Relaxed point defects in Ca2SeS (P3m1)

Each is one defect in a periodic cell, named by the atoms that it adds and removes. Nearby atoms may have rearranged, and its site needn't be the most stable one. Unless it was free, the lattice is the bulk crystal's, which may come from another functional.

S in place of one Ca atom (Ca89S46Se45, charge -2), relaxed in r2SCAN+rVV10:
180
Lattice="12.2101 0 0 6.105 10.5742 0 0 0 34.0176" pbc="T T T"
Ca 4.088 0.011 0.027
Ca 8.172 0.012 0.022
Ca 2.053 3.533 0.027
Ca 6.124 3.535 0.002
Ca 10.208 3.532 0.014
Ca 4.099 7.073 0.024
Ca 8.161 7.074 0.014
Ca 12.238 7.065 0.009
Ca 0.021 0.01 0.075
Se 8.152 2.383 1.741
Se 6.139 5.867 1.742
Se 10.217 5.9 1.742
Se 4.111 2.375 1.762
Se 12.242 2.365 1.782
Se 14.273 5.892 1.767
Se 8.172 9.421 1.782
Se 12.24 9.413 1.768
Se 16.304 9.416 1.782
Ca 4.101 0.036 3.612
Ca 8.165 0.04 3.596
Ca 2.08 3.531 3.611
Ca 6.14 3.543 3.621
Ca 10.194 3.575 3.569
Ca 8.191 7.042 3.569
Ca 4.118 7.051 3.595
Ca 12.247 7.07 3.601
Ca 0.03 0.017 3.816
Se 10.107 1.3 5.21
Se 6.178 8.103 5.209
Se 2.128 1.226 5.325
Se 6.143 1.178 5.402
Se 4.091 4.725 5.399
Se 8.174 4.72 5.392
Se 12.243 4.73 5.361
Se 10.217 8.237 5.361
Se 14.269 8.236 5.372
Ca 10.247 3.462 7.148
Ca 8.117 7.147 7.148
Ca 4.016 0.013 7.177
Ca 8.332 0.014 7.175
Ca 2.016 3.465 7.177
Ca 6.123 3.534 7.168
Ca 12.239 7.066 7.181
Ca 4.173 7.195 7.175
S 17.074 9.831 7.779
Se 10.175 5.875 8.946
Se 4.096 2.366 9.004
Se 8.16 2.362 8.994
Se 12.221 2.478 9.037
Se 14.265 5.839 8.974
Se 6.124 5.884 8.994
Se 8.264 9.346 9.038
Se 12.193 9.432 8.974
Se 15.826 9.14 9.465
Ca 18.23 10.522 10.356
Ca 10.204 3.552 10.746
Ca 8.178 7.059 10.746
Ca 12.217 7.053 10.722
Ca 6.111 3.528 10.763
Ca 14.213 3.492 10.762
Ca 10.138 10.564 10.764
Ca 7.929 0.148 10.862
Ca 4.091 6.794 10.862
Se 6.093 8.19 12.549
Se 1.99 1.146 12.56
Se 10.137 1.181 12.55
Se 8.126 4.69 12.588
Se 12.211 4.715 12.606
Se 10.187 8.217 12.606
Se 14.238 8.22 12.579
Se 6.026 1.214 12.662
Se 4.062 4.61 12.661
Ca 18.28 10.555 14.233
Ca 10.169 3.515 14.327
Ca 8.126 7.049 14.327
Ca 12.207 7.048 14.345
Ca 6.113 3.53 14.392
Ca 14.212 3.479 14.352
Ca 16.279 7.05 14.35
Ca 10.121 10.57 14.353
Ca 14.243 10.573 14.351
Se 4.056 2.343 16.126
Se 8.141 2.345 16.121
Se 12.188 2.324 16.101
Se 6.1 5.878 16.121
Se 10.162 5.869 16.104
Se 14.24 5.863 16.108
Se 8.108 9.394 16.1
Se 12.197 9.4 16.108
Se 16.271 9.395 16.099
Ca 2.019 1.167 17.816
Ca 6.096 1.171 17.821
Ca 10.174 1.163 17.819
Ca 4.063 4.696 17.823
Ca 8.142 4.702 17.823
Ca 12.198 4.691 17.808
Ca 6.093 8.23 17.819
Ca 10.162 8.22 17.81
Ca 14.239 8.223 17.816
S 8.134 0 19.463
S 6.105 3.524 19.463
S 10.171 3.519 19.461
S 14.234 3.524 19.46
S 12.206 7.045 19.456
S 16.274 7.046 19.462
S 8.132 7.05 19.462
S 10.168 10.569 19.46
S 18.31 10.571 19.468
Ca 4.065 2.349 21.06
Ca 8.139 2.35 21.07
Ca 12.207 2.351 21.067
Ca 6.103 5.875 21.067
Ca 10.174 5.875 21.059
Ca 14.241 5.875 21.066
Ca 8.139 9.398 21.068
Ca 12.207 9.396 21.063
Ca 16.275 9.397 21.064
S 2.036 1.176 22.69
S 6.101 1.175 22.689
S 10.176 1.171 22.691
S 4.07 4.698 22.689
S 8.142 4.704 22.689
S 12.207 4.701 22.693
S 6.102 8.227 22.693
S 10.175 8.222 22.691
S 14.246 8.227 22.691
Ca 0.005 0.004 24.312
Ca 4.071 0.001 24.309
Ca 8.14 0.004 24.31
Ca 2.038 3.527 24.308
Ca 6.111 3.528 24.307
Ca 10.173 3.524 24.309
Ca 4.07 7.048 24.308
Ca 8.142 7.05 24.309
Ca 12.214 7.054 24.309
S 4.078 2.355 25.92
S 8.142 2.353 25.921
S 12.215 2.358 25.918
S 6.109 5.878 25.92
S 10.182 5.877 25.92
S 14.249 5.876 25.919
S 8.145 9.4 25.918
S 12.215 9.404 25.92
S 16.286 9.401 25.918
Ca 2.04 1.176 27.545
Ca 10.184 1.18 27.547
Ca 8.146 4.704 27.55
Ca 10.182 8.232 27.549
Ca 14.252 8.228 27.549
Ca 6.114 1.177 27.553
Ca 4.076 4.707 27.552
Ca 12.22 4.703 27.554
Ca 6.115 8.23 27.55
S 0.009 0.008 29.146
S 4.078 0.01 29.146
S 8.157 0.005 29.146
S 2.048 3.525 29.144
S 6.115 3.531 29.146
S 10.187 3.53 29.144
S 4.083 7.061 29.146
S 8.153 7.056 29.145
S 12.219 7.057 29.143
Ca 4.083 2.358 30.8
Ca 8.157 2.357 30.795
Ca 12.227 2.355 30.797
Ca 6.121 5.885 30.795
Ca 10.191 5.882 30.793
Ca 14.26 5.881 30.786
Ca 8.151 9.411 30.795
Ca 12.226 9.41 30.789
Ca 16.3 9.411 30.802
S 2.051 1.183 32.384
S 6.125 1.179 32.373
S 10.199 1.186 32.381
S 4.082 4.717 32.374
S 8.164 4.714 32.372
S 12.234 4.712 32.374
S 6.127 8.239 32.379
S 10.196 8.239 32.373
S 14.264 8.234 32.375

S in place of one Ca atom (Ca89S46Se45, charge -4), relaxed in r2SCAN+rVV10:
180
Lattice="12.2101 0 0 6.105 10.5742 0 0 0 34.0176" pbc="T T T"
Ca 10.182 3.491 0.01
Ca 14.209 3.5 -0.002
Ca 8.127 7.06 0
Ca 10.138 10.566 0.033
Ca 14.241 10.566 0.029
Ca 6.09 10.551 0.214
Se 6.095 5.833 1.613
Se 4.076 2.379 1.71
Se 8.109 2.368 1.727
Se 12.205 2.374 1.742
Se 10.224 5.84 1.686
Se 14.18 5.872 1.668
Se 12.196 9.407 1.739
Se 8.171 9.371 1.778
Se 16.215 9.372 1.757
Ca 8.278 6.937 3.491
Ca 16.13 6.968 3.487
Ca 8.123 0.045 3.612
Ca 4.068 0.056 3.596
Ca 10.185 3.464 3.596
Ca 6.087 3.607 3.641
Ca 14.222 3.568 3.551
Ca 12.199 7.088 3.6
Ca 6.164 10.317 4.614
Se 6.107 7.528 4.891
Se 2.226 1.404 5.241
Se 10.011 1.25 5.334
Se 12.185 4.756 5.334
Se 10.161 8.26 5.337
Se 6.053 1.2 5.39
Se 3.994 4.73 5.379
Se 8.203 4.678 5.383
Se 14.235 8.259 5.353
Ca 4.361 7.486 7.126
Ca 8.132 0.06 7.199
Ca 10.204 3.482 7.178
Ca 6.073 3.593 7.158
Ca 14.214 3.575 7.17
Ca 12.2 7.103 7.2
Ca 7.973 7.333 7.165
S 6.452 9.618 7.187
Ca 9.84 10.567 7.222
Se 4.065 2.39 9.01
Se 8.103 2.412 9.021
Se 12.233 2.518 9.015
Se 10.177 5.83 8.97
Se 6.09 5.918 9.023
Se 14.257 5.929 8.976
Se 12.211 9.486 8.974
Se 15.907 9.344 9.187
Se 8.695 9.125 9.382
Ca 6.221 10.383 9.755
Ca 14.214 3.562 10.745
Ca 12.175 7.102 10.717
Ca 8.076 0.071 10.834
Ca 10.222 3.497 10.754
Ca 6.088 3.575 10.759
Ca 8.186 6.924 10.834
Ca 16.227 7.068 10.766
Ca 4.192 0.087 10.867
Se 2.084 1.219 12.6
Se 10.148 1.204 12.616
Se 4.069 4.716 12.625
Se 12.208 4.736 12.632
Se 6.116 8.193 12.571
Se 6.119 1.24 12.696
Se 8.148 4.664 12.658
Se 10.213 8.221 12.718
Se 14.212 8.239 12.662
Ca 0.016 0.008 14.14
Ca 2.04 3.525 14.331
Ca 10.192 3.511 14.345
Ca 4.095 7.084 14.323
Ca 8.134 7.073 14.347
Ca 4.058 0.017 14.371
Ca 8.173 0.025 14.364
Ca 6.103 3.562 14.378
Ca 12.223 7.055 14.377
Se 12.223 2.34 16.119
Se 14.268 5.881 16.145
Se 8.124 9.419 16.129
Se 16.307 9.417 16.125
Se 4.077 2.368 16.16
Se 8.142 2.368 16.163
Se 6.108 5.892 16.155
Se 10.172 5.873 16.153
Se 12.224 9.421 16.161
Ca 2.031 1.18 17.811
Ca 6.114 1.187 17.834
Ca 10.195 1.183 17.808
Ca 4.077 4.715 17.832
Ca 8.146 4.712 17.832
Ca 12.222 4.698 17.807
Ca 6.113 8.247 17.814
Ca 10.173 8.24 17.809
Ca 14.266 8.239 17.815
S 4.07 0.008 19.486
S 8.152 0.009 19.487
S 12.213 0.008 19.488
S 2.039 3.529 19.486
S 6.108 3.535 19.496
S 10.184 3.53 19.486
S 4.079 7.062 19.489
S 8.145 7.061 19.487
S 12.213 7.056 19.478
Ca 4.071 2.354 21.068
Ca 8.147 2.356 21.065
Ca 12.213 2.356 21.065
Ca 6.11 5.884 21.067
Ca 10.181 5.88 21.063
Ca 14.246 5.882 21.059
Ca 8.143 9.406 21.065
Ca 12.215 9.404 21.059
Ca 16.285 9.407 21.068
S 2.034 1.178 22.702
S 6.107 1.178 22.699
S 10.176 1.18 22.703
S 4.07 4.706 22.699
S 8.14 4.704 22.699
S 12.212 4.704 22.7
S 6.107 8.229 22.703
S 10.176 8.229 22.699
S 14.245 8.227 22.699
Ca 4.07 0.003 24.307
Ca 8.136 0.001 24.307
Ca 12.208 0.002 24.308
Ca 6.103 3.527 24.307
Ca 10.171 3.53 24.307
Ca 14.245 3.527 24.308
Ca 8.14 7.049 24.307
Ca 12.208 7.052 24.308
Ca 16.277 7.051 24.308
S 8.135 2.35 25.91
S 4.067 2.351 25.911
S 12.204 2.351 25.907
S 6.1 5.875 25.912
S 10.171 5.875 25.912
S 14.24 5.874 25.912
S 8.136 9.398 25.908
S 12.204 9.401 25.912
S 16.276 9.4 25.909
Ca 2.025 1.173 27.544
Ca 10.169 1.172 27.547
Ca 12.2 4.695 27.549
Ca 6.097 8.225 27.548
Ca 10.163 8.223 27.549
Ca 14.241 8.225 27.548
Ca 6.097 1.176 27.551
Ca 4.063 4.697 27.553
Ca 8.132 4.698 27.55
S 12.201 -0.001 29.123
S 6.098 3.522 29.128
S 10.166 3.515 29.121
S 14.232 3.516 29.12
S 12.201 7.049 29.112
S 8.126 7.05 29.123
S 16.274 7.051 29.123
S 10.16 10.572 29.12
S 14.239 10.573 29.121
Ca 4.049 2.339 30.795
Ca 8.135 2.338 30.801
Ca 12.195 2.332 30.807
Ca 6.093 5.875 30.803
Ca 10.163 5.87 30.778
Ca 14.231 5.87 30.779
Ca 8.116 9.403 30.803
Ca 12.196 9.399 30.779
Ca 16.279 9.404 30.803
S 6.089 1.155 32.339
S 4.041 4.692 32.324
S 8.148 4.694 32.329
S 12.195 4.703 32.324
S 10.164 8.226 32.332
S 14.227 8.225 32.329
S 2.014 1.16 32.361
S 10.17 1.158 32.364
S 6.095 8.236 32.352
Ca 6.094 3.507 33.995
Ca 12.189 7.068 33.995
Ca 16.271 7.059 34.005

S in place of one Ca atom (Ca89S46Se45, charge +1, atomic moments summing to 0.7 μB), relaxed in r2SCAN+rVV10:
180
Lattice="12.2101 0 0 6.105 10.5742 0 0 0 34.0176" pbc="T T T"
Ca 2.023 3.492 0.01
Ca 6.102 3.493 0.012
Ca 10.178 3.49 0.01
Ca 8.139 7.024 -0.003
Ca 6.102 10.547 0.017
Ca 10.167 10.555 0.003
Ca 14.243 10.556 0.002
Se 6.102 5.837 1.798
Se 10.192 5.829 1.806
Se 14.221 5.832 1.808
Se 8.142 9.368 1.823
Se 12.207 9.376 1.816
Se 16.272 9.368 1.821
Se 4.044 2.312 1.852
Se 8.161 2.311 1.85
Se 12.208 2.288 1.855
Ca 6.103 3.499 3.587
Ca 10.207 3.497 3.608
Ca 14.202 3.503 3.605
Ca 4.035 6.984 3.557
Ca 8.167 6.984 3.557
Ca 12.202 7.025 3.59
Ca 6.1 10.458 3.637
Ca 10.171 10.511 3.583
Ca 14.241 10.513 3.583
Se 6.1 8.061 5.304
Se 6.1 1.154 5.374
Se 4.043 4.627 5.385
Se 8.164 4.631 5.388
Se 12.205 4.689 5.408
Se 10.168 8.21 5.386
Se 14.238 8.206 5.383
Se 1.864 1.065 5.608
Se 10.335 1.059 5.593
Ca 4.082 7.031 7.133
Ca 8.119 7.036 7.132
S 0.009 0.006 7.172
Ca 4.104 0.001 7.183
Ca 6.109 3.516 7.18
Ca 10.194 3.539 7.227
Ca 14.232 3.549 7.228
Ca 12.206 7.058 7.18
Ca 14.215 10.571 7.178
Se 7.983 9.516 8.764
Se 16.441 9.505 8.764
Se 4.076 2.368 8.976
Se 8.146 2.363 8.973
Se 6.108 5.884 8.95
Se 10.15 5.943 8.971
Se 14.271 5.946 8.974
Se 12.214 9.419 8.986
Se 12.215 2.513 9.054
Ca 12.212 0.112 10.717
Ca 4.073 0.061 10.776
Ca 8.148 0.058 10.773
Ca 6.112 3.549 10.77
Ca 10.147 3.59 10.802
Ca 14.28 3.59 10.803
Ca 4.11 7.076 10.752
Ca 8.106 7.077 10.751
Ca 12.211 7.073 10.773
Se 2.041 1.205 12.538
Se 6.108 1.194 12.544
Se 10.173 1.205 12.537
Se 6.107 8.285 12.505
Se 10.153 8.261 12.51
Se 14.269 8.26 12.51
Se 4.093 4.744 12.554
Se 8.123 4.747 12.554
Se 12.211 4.736 12.564
Ca 12.213 0.025 14.34
Ca 8.135 7.084 14.348
Ca 12.213 7.082 14.346
Ca 16.291 7.083 14.347
Ca 4.07 0.017 14.355
Ca 8.147 0.018 14.354
Ca 6.109 3.543 14.361
Ca 10.173 3.549 14.36
Ca 14.252 3.55 14.361
Se 4.074 2.364 16.074
Se 8.144 2.364 16.074
Se 12.213 2.368 16.071
Se 6.109 5.896 16.07
Se 10.176 5.9 16.065
Se 14.251 5.901 16.065
Se 8.14 9.421 16.069
Se 12.215 9.418 16.067
Se 16.287 9.421 16.07
Ca 2.037 1.187 17.824
Ca 6.109 1.186 17.826
Ca 10.18 1.188 17.826
Ca 4.071 4.715 17.822
Ca 8.145 4.714 17.823
Ca 12.215 4.718 17.82
Ca 6.109 8.238 17.823
Ca 10.178 8.238 17.82
Ca 14.249 8.237 17.822
S 4.073 0.007 19.432
S 8.143 0.006 19.432
S 12.213 0.009 19.432
S 6.107 3.534 19.431
S 10.181 3.536 19.43
S 14.246 3.534 19.43
S 8.144 7.06 19.432
S 12.212 7.061 19.433
S 16.283 7.061 19.433
Ca 4.071 2.355 21.062
Ca 8.143 2.355 21.06
Ca 12.211 2.355 21.065
Ca 6.107 5.879 21.063
Ca 10.176 5.878 21.064
Ca 14.247 5.878 21.062
Ca 8.141 9.406 21.066
Ca 12.212 9.407 21.066
Ca 16.283 9.406 21.066
S 2.037 1.179 22.682
S 6.107 1.181 22.681
S 10.174 1.179 22.683
S 4.072 4.701 22.681
S 8.139 4.7 22.681
S 12.212 4.703 22.68
S 6.106 8.225 22.682
S 10.176 8.226 22.68
S 14.246 8.225 22.68
Ca 0 -0.001 24.303
Ca 6.104 3.525 24.308
Ca 10.176 3.527 24.305
Ca 14.244 3.526 24.305
Ca 4.069 7.049 24.305
Ca 8.141 7.048 24.303
Ca 12.21 7.049 24.305
Ca 10.177 10.573 24.303
Ca 14.243 10.572 24.304
S 4.067 2.345 25.926
S 8.141 2.346 25.926
S 12.208 2.345 25.927
S 6.104 5.874 25.927
S 10.174 5.873 25.929
S 14.244 5.872 25.929
S 8.139 9.396 25.927
S 12.208 9.395 25.93
S 16.28 9.397 25.927
Ca 2.032 1.17 27.544
Ca 6.103 1.17 27.541
Ca 10.174 1.169 27.545
Ca 4.069 4.693 27.542
Ca 8.137 4.694 27.542
Ca 12.207 4.693 27.543
Ca 6.102 8.218 27.545
Ca 10.173 8.218 27.546
Ca 14.244 8.219 27.544
S 2.032 3.517 29.174
S 6.103 3.514 29.175
S 10.171 3.516 29.174
S 4.066 7.037 29.176
S 8.136 7.038 29.175
S 12.208 7.039 29.174
S 6.103 10.564 29.171
S 10.173 10.566 29.173
S 14.24 10.566 29.174
Ca 4.065 2.336 30.781
Ca 8.138 2.336 30.784
Ca 12.206 2.334 30.779
Ca 6.102 5.858 30.784
Ca 10.172 5.86 30.782
Ca 14.241 5.859 30.786
Ca 8.135 9.387 30.779
Ca 12.206 9.386 30.78
Ca 16.279 9.387 30.778
S 2.028 1.154 32.424
S 6.099 1.157 32.426
S 10.175 1.153 32.425
S 4.065 4.672 32.427
S 8.138 4.674 32.427
S 12.204 4.673 32.423
S 6.101 8.206 32.422
S 10.169 8.21 32.419
S 14.243 8.211 32.419
Ca 4.063 7.022 34.013
Ca 12.205 7.028 34.01

S in place of one Ca atom (Ca89S46Se45, charge -1, atomic moments summing to 0.6 μB), relaxed in r2SCAN+rVV10:
180
Lattice="12.2101 0 0 6.105 10.5742 0 0 0 34.0176" pbc="T T T"
Ca 4.07 0.007 0.024
Ca 8.155 0.004 0.02
Ca 2.04 3.525 0.023
Ca 6.116 3.534 0.01
Ca 10.187 3.522 0.014
Ca 4.079 7.063 0.021
Ca 8.142 7.065 0.014
Ca 12.221 7.058 0.005
Ca 0.007 0.005 0.063
Se 4.098 2.368 1.779
Se 8.142 2.365 1.786
Se 12.216 2.359 1.804
Se 6.117 5.874 1.788
Se 10.187 5.884 1.771
Se 14.243 5.877 1.782
Se 8.148 9.405 1.805
Se 12.21 9.4 1.782
Se 16.291 9.408 1.807
Ca 4.071 0.026 3.606
Ca 2.057 3.515 3.606
Ca 6.117 3.533 3.619
Ca 10.178 3.563 3.58
Ca 8.174 7.037 3.58
Ca 12.203 7.047 3.589
Ca 16.266 7.035 3.578
Ca 14.223 10.572 3.578
Ca 0.037 0.025 3.743
Se 2.092 1.208 5.329
Se 10.1 1.231 5.278
Se 6.114 8.134 5.281
Se 6.109 1.168 5.398
Se 4.066 4.708 5.398
Se 8.157 4.712 5.4
Se 12.213 4.703 5.374
Se 10.179 8.225 5.374
Se 14.21 8.204 5.356
Ca 16.278 7.092 7.146
Ca 14.283 10.551 7.144
Ca 3.979 0.004 7.179
Ca 1.994 3.442 7.179
Ca 6.108 3.525 7.171
Ca 10.228 3.471 7.184
Ca 12.196 7.041 7.176
Ca 8.121 7.122 7.184
S 17.056 9.847 7.332
Se 8.152 2.336 8.973
Se 4.089 2.359 8.993
Se 12.21 2.431 9.038
Se 6.1 5.89 8.973
Se 10.169 5.87 8.96
Se 14.267 5.882 8.962
Se 8.212 9.358 9.037
Se 12.23 9.413 8.962
Se 16.184 9.342 9.328
Ca 0.097 0.053 10.621
Ca 12.215 7.05 10.737
Ca 8.022 0.089 10.827
Ca 6.117 3.53 10.758
Ca 10.199 3.536 10.758
Ca 14.226 3.526 10.755
Ca 4.09 6.899 10.827
Ca 8.165 7.061 10.758
Ca 10.17 10.554 10.755
Se 14.266 8.233 12.542
Se 2.041 1.175 12.57
Se 6.072 1.196 12.606
Se 10.174 1.176 12.555
Se 4.073 4.656 12.606
Se 8.139 4.696 12.57
Se 12.219 4.718 12.588
Se 6.108 8.219 12.555
Se 10.198 8.219 12.588
Ca 10.181 3.521 14.337
Ca 8.142 7.052 14.336
Ca 12.226 7.056 14.343
Ca 18.312 10.57 14.299
Ca 8.157 0.004 14.351
Ca 6.12 3.531 14.369
Ca 14.236 3.511 14.355
Ca 4.084 7.059 14.352
Ca 10.161 10.569 14.355
Se 4.072 2.349 16.101
Se 8.15 2.349 16.1
Se 12.208 2.342 16.09
Se 6.111 5.88 16.099
Se 10.181 5.876 16.089
Se 14.255 5.875 16.092
Se 8.134 9.399 16.09
Se 12.218 9.404 16.092
Se 16.287 9.401 16.093
Ca 2.034 1.172 17.817
Ca 6.11 1.176 17.823
Ca 10.184 1.174 17.822
Ca 4.075 4.701 17.823
Ca 8.149 4.704 17.819
Ca 12.214 4.698 17.815
Ca 6.11 8.23 17.822
Ca 10.177 8.226 17.815
Ca 14.251 8.226 17.821
S 4.073 0.001 19.449
S 2.039 3.525 19.449
S 10.179 3.526 19.45
S 12.213 7.05 19.447
S 0.004 0.001 19.454
S 8.145 0.002 19.451
S 6.111 3.527 19.451
S 4.075 7.051 19.451
S 8.144 7.051 19.45
Ca 4.075 2.352 21.065
Ca 8.145 2.352 21.066
Ca 12.215 2.352 21.065
Ca 6.11 5.877 21.066
Ca 10.18 5.877 21.065
Ca 14.249 5.876 21.063
Ca 8.145 9.401 21.065
Ca 12.214 9.401 21.064
Ca 16.285 9.401 21.066
S 2.04 1.177 22.69
S 6.11 1.178 22.688
S 10.181 1.178 22.69
S 4.075 4.702 22.689
S 8.145 4.702 22.689
S 12.215 4.702 22.689
S 6.11 8.227 22.689
S 10.179 8.227 22.689
S 14.25 8.227 22.688
Ca 0.005 0.003 24.311
Ca 4.078 0.004 24.31
Ca 8.145 0.004 24.31
Ca 2.042 3.529 24.31
Ca 6.111 3.528 24.31
Ca 10.18 3.529 24.31
Ca 4.076 7.052 24.31
Ca 8.146 7.052 24.31
Ca 12.216 7.053 24.309
S 4.077 2.354 25.926
S 8.146 2.354 25.927
S 12.217 2.355 25.925
S 6.111 5.878 25.927
S 10.182 5.879 25.926
S 14.251 5.88 25.927
S 8.148 9.403 25.925
S 12.217 9.403 25.927
S 16.285 9.403 25.925
Ca 2.042 1.18 27.552
Ca 6.111 1.18 27.554
Ca 10.183 1.179 27.552
Ca 4.076 4.704 27.554
Ca 8.148 4.705 27.554
Ca 12.217 4.704 27.554
Ca 6.112 8.231 27.552
Ca 10.182 8.23 27.554
Ca 14.253 8.23 27.556
S 0.009 0.007 29.162
S 4.076 0.007 29.163
S 8.149 0.008 29.163
S 2.043 3.529 29.163
S 6.114 3.531 29.164
S 10.184 3.528 29.163
S 4.08 7.056 29.163
S 8.146 7.057 29.163
S 12.218 7.056 29.162
Ca 4.077 2.357 30.801
Ca 8.149 2.356 30.8
Ca 12.219 2.352 30.799
Ca 6.113 5.881 30.799
Ca 10.183 5.88 30.793
Ca 14.254 5.879 30.794
Ca 8.145 9.409 30.799
Ca 12.218 9.408 30.794
Ca 16.292 9.408 30.797
S 2.04 1.18 32.407
S 6.114 1.178 32.401
S 10.187 1.178 32.405
S 4.076 4.71 32.401
S 8.153 4.71 32.399
S 12.218 4.704 32.398
S 6.112 8.236 32.404
S 10.182 8.233 32.398
S 14.255 8.232 32.397

Se in place of one Ca atom (Ca89S45Se46, charge -2), relaxed in r2SCAN+rVV10:
180
Lattice="12.2101 0 0 6.105 10.5742 0 0 0 34.0176" pbc="T T T"
Ca 8.127 0.022 0.018
Ca 6.094 3.532 0
Ca 10.156 3.536 0.011
Ca 4.076 7.049 0.013
Ca 12.172 7.061 0.018
Se 4.063 2.359 1.833
Se 12.206 2.359 1.832
Se 6.105 5.884 1.842
Se 10.16 5.886 1.844
Se 14.235 5.885 1.839
Se 8.134 9.413 1.825
Se 12.2 9.414 1.84
Se 16.277 9.41 1.838
Se 8.131 2.365 1.853
Ca 4.062 0.009 3.582
Ca 8.134 0.006 3.595
Ca 12.205 0.009 3.581
Ca 6.095 3.534 3.592
Ca 10.172 3.536 3.593
Ca 14.24 3.533 3.586
Ca 8.135 7.062 3.586
Ca 12.203 7.06 3.592
Ca 16.273 7.058 3.589
Se 2.031 1.181 5.405
Se 6.099 1.181 5.408
Se 10.172 1.183 5.407
Se 4.065 4.707 5.407
Se 8.135 4.708 5.408
Se 12.207 4.708 5.409
Se 6.102 8.23 5.405
Se 10.17 8.233 5.407
Se 14.24 8.23 5.41
Ca 4.071 0.006 7.176
Ca 8.14 0.007 7.177
Ca 12.209 0.006 7.174
Ca 6.105 3.532 7.175
Ca 10.173 3.533 7.177
Ca 14.246 3.532 7.176
Ca 8.141 7.056 7.175
Ca 12.208 7.057 7.178
Ca 16.281 7.056 7.176
Se 4.075 2.356 8.978
Se 8.142 2.356 8.979
Se 12.214 2.357 8.978
Se 6.109 5.88 8.978
Se 10.178 5.88 8.98
Se 14.248 5.882 8.978
Se 8.143 9.405 8.978
Se 12.215 9.405 8.979
Se 16.282 9.404 8.979
Ca 0.002 0.002 10.763
Ca 4.074 0.002 10.763
Ca 8.144 0.003 10.764
Ca 2.04 3.529 10.764
Ca 6.109 3.528 10.766
Ca 10.177 3.528 10.765
Ca 4.073 7.051 10.764
Ca 8.144 7.051 10.764
Ca 12.213 7.052 10.764
Se 2.039 1.175 12.548
Se 6.109 1.174 12.549
Se 10.178 1.176 12.549
Se 4.076 4.7 12.549
Se 12.213 4.7 12.548
Se 6.109 8.222 12.548
Se 10.179 8.224 12.547
Se 14.248 8.225 12.547
Se 8.144 4.7 12.551
Ca 0.008 -0.001 14.349
Ca 8.147 0 14.353
Ca 2.044 3.526 14.351
Ca 6.113 3.524 14.355
Ca 10.183 3.526 14.354
Ca 4.078 7.049 14.351
Ca 8.15 7.05 14.353
Ca 12.217 7.05 14.352
Ca 10.184 10.573 14.353
Se 4.08 2.349 16.066
Se 8.153 2.35 16.067
Se 12.225 2.349 16.062
Se 6.117 5.878 16.064
Se 10.188 5.877 16.066
Se 14.258 5.875 16.059
Se 8.15 9.401 16.065
Se 12.222 9.399 16.064
Se 16.295 9.4 16.06
Ca 2.048 1.174 17.837
Ca 6.118 1.173 17.83
Ca 10.199 1.171 17.827
Ca 4.082 4.703 17.827
Ca 8.156 4.704 17.829
Ca 12.232 4.699 17.822
Ca 6.119 8.23 17.834
Ca 10.186 8.23 17.83
Ca 14.266 8.224 17.82
S 0.02 0.003 19.423
S 4.084 0.004 19.415
S 2.05 3.528 19.408
S 6.124 3.528 19.402
S 10.206 3.524 19.397
S 4.08 7.056 19.406
S 8.154 7.057 19.411
S 12.237 7.053 19.389
S 14.272 10.565 19.396
Ca 8.193 2.332 21.042
Ca 10.212 5.88 21.05
Ca 4.084 2.366 21.068
Ca 12.231 2.352 21.106
Ca 6.101 5.886 21.062
Ca 14.257 5.874 21.081
Ca 8.154 9.406 21.115
Ca 12.238 9.392 21.057
Ca 16.307 9.403 21.099
S 6.178 1.192 22.598
S 4.081 4.709 22.643
S 8.149 4.677 22.589
S 12.227 4.725 22.642
S 10.222 8.215 22.614
S 2.065 1.202 22.653
S 10.204 1.162 22.664
S 6.11 8.222 22.668
S 14.256 8.225 22.658
Ca 8.151 6.933 24.237
Ca 8.179 0.006 24.323
Ca 4.204 0.117 24.259
Ca 6.128 3.527 24.309
Ca 10.159 3.552 24.291
Ca 4.074 7.041 24.312
Ca 12.198 7.056 24.331
Ca 2.04 3.487 24.388
Ca 0.091 0.041 24.5
S 8.431 9.264 25.504
S 4.169 2.395 25.842
S 12.093 2.502 25.812
S 8.157 2.345 25.917
S 6.106 5.864 25.912
S 10.164 5.894 25.926
S 14.25 5.891 25.916
S 12.246 9.415 25.905
S 16.249 9.362 25.92
Se 7.478 10.35 27.377
Ca 6.064 1.182 27.549
Ca 10.279 1.176 27.535
Ca 8.15 4.688 27.541
Ca 12.23 4.667 27.549
Ca 4.006 4.603 27.552
Ca 5.972 8.098 27.617
Ca 14.211 8.232 27.564
Ca 10.097 8.343 27.553
S 8.153 0.01 29.172
S 6.106 3.539 29.182
S 10.163 3.54 29.187
S 14.223 3.609 29.244
S 8.11 7.005 29.191
S 16.22 7.018 29.224
S 12.175 7.062 29.173
S 10.36 10.552 29.29
S 11.992 0.045 29.437
Ca 8.141 9.484 30.623
Ca 4.027 2.336 30.717
Ca 8.136 2.342 30.772
Ca 12.232 2.41 30.773
Ca 6.085 5.865 30.801
Ca 10.16 5.891 30.773
Ca 14.201 5.868 30.796
Ca 12.244 9.394 30.809
Ca 16.193 9.375 30.849
S 2.03 1.189 32.439
S 8.129 4.702 32.445
S 6.096 8.221 32.439
S 10.153 8.229 32.436
S 6.111 1.198 32.464
S 10.145 1.201 32.477
S 4.063 4.704 32.459
S 12.177 4.722 32.477
S 14.221 8.211 32.501
Ca 4.061 0.009 33.992
Ca 12.203 0.006 33.991
Ca 14.24 3.534 34.014
Ca 8.129 7.069 33.999
